Relaxed structures: InAs0.9375P0.0625/InP on InAs0.9375P0.0625(110)

Each layer is strained to the substrate's lattice, and an alloy is one quasirandom cell.

Bulk InP, strained in its (110) plane (InP), relaxed in r2SCAN+rVV10:
{"group": "Imm2", "cell": {"a": 4.077, "b": 4.295, "c": 6.074}, "sites": [["In", "2a", 0, 0, 0.2538], ["P", "2b", 0, 0.5, 0.4962]]}

A superlattice of the two layers (30 As, 64 In and 34 P atoms), relaxed in r2SCAN:
128
Lattice="8.5899 0 0 0 12.148 0 0 0 33.488" pbc="T T T"
In 4.297 0.031 1.047
In 8.588 0.031 1.047
As 2.147 4.569 1.086
As 6.442 4.569 1.07
In 4.298 6.111 1.058
In 8.587 6.111 1.058
As 2.147 10.643 1.068
As 6.442 10.64 1.087
As 4.303 1.519 3.223
As 8.582 1.519 3.223
In 2.147 3.041 3.237
In 6.442 3.056 3.224
As 4.305 7.624 3.222
As 8.579 7.624 3.222
In 2.147 9.134 3.227
In 6.442 9.173 3.28
As 2.147 4.572 5.375
As 6.442 4.573 5.373
In 0 6.093 5.365
In 4.295 6.093 5.365
P 6.442 10.648 5.382
As 2.147 10.652 5.373
In 4.339 12.127 5.366
In 8.546 12.127 5.366
As 4.301 1.521 7.505
As 8.584 1.521 7.505
In 2.147 3.041 7.514
In 6.442 3.051 7.519
As 4.304 7.621 7.508
As 8.581 7.621 7.508
In 2.147 9.127 7.516
In 6.442 9.163 7.479
In 4.298 0.015 9.661
In 8.587 0.015 9.661
As 2.147 4.571 9.667
As 6.442 4.571 9.667
In 4.301 6.101 9.662
In 8.584 6.101 9.662
As 2.147 10.645 9.667
As 6.442 10.641 9.667
As 4.301 1.523 11.816
As 8.584 1.523 11.816
In 2.147 3.043 11.821
In 6.442 3.053 11.817
As 4.304 7.623 11.813
As 8.581 7.623 11.813
In 2.147 9.129 11.82
In 6.442 9.165 11.857
As 2.147 4.571 13.965
As 6.442 4.571 13.969
In 0 6.098 13.956
In 4.295 6.098 13.956
As 2.147 10.65 13.968
P 6.442 10.646 13.96
In 4.339 12.131 13.955
In 8.546 12.131 13.955
As 4.303 1.515 16.101
As 8.582 1.515 16.101
In 2.147 3.048 16.117
In 6.442 3.063 16.131
As 4.305 7.619 16.103
As 8.58 7.619 16.103
In 2.147 9.14 16.128
In 6.442 9.179 16.076
P 2.147 4.565 18.187
P 6.442 4.567 18.202
In 4.297 6.024 18.211
In 8.588 6.024 18.211
P 2.147 10.641 18.204
P 6.442 10.64 18.185
In -0.001 12.093 18.221
In 4.296 12.093 18.221
P 0.001 1.528 20.24
P 4.294 1.528 20.24
In 2.147 2.997 20.225
In 6.442 2.993 20.232
P 0.001 7.597 20.237
P 4.294 7.597 20.237
In 2.147 9.065 20.231
In 6.442 9.064 20.217
P 2.147 4.561 22.267
P 6.442 4.561 22.27
In 0 6.034 22.276
In 4.295 6.034 22.276
P 2.147 10.634 22.269
P 6.442 10.633 22.259
In 0 12.108 22.275
In 4.295 12.108 22.275
P 0 1.525 24.314
P 4.295 1.525 24.314
In 2.147 2.998 24.309
In 6.442 2.998 24.31
P 0 7.6 24.313
P 4.295 7.6 24.313
In 2.147 9.073 24.31
In 6.442 9.074 24.305
P 2.147 4.563 26.349
P 6.442 4.563 26.349
P 2.147 10.637 26.349
P 6.442 10.636 26.348
In 0 6.037 26.353
In 4.295 6.037 26.353
In 0 12.11 26.353
In 4.295 12.11 26.353
P 0 1.524 28.395
P 4.295 1.524 28.395
In 2.147 2.997 28.388
In 6.442 2.997 28.386
P 0 7.599 28.395
P 4.295 7.599 28.395
In 2.147 9.072 28.387
In 6.442 9.073 28.39
P 2.147 4.563 30.425
P 6.442 4.563 30.422
In 0 6.03 30.433
In 4.295 6.03 30.433
P 2.147 10.637 30.423
P 6.442 10.636 30.432
In 0 12.104 30.434
In 4.295 12.104 30.434
In 6.442 2.986 32.445
In 2.147 9.059 32.446
P 0.001 1.533 32.462
P 4.294 1.533 32.462
In 2.147 2.99 32.452
P 0.001 7.603 32.464
P 4.294 7.603 32.464
In 6.442 9.056 32.458
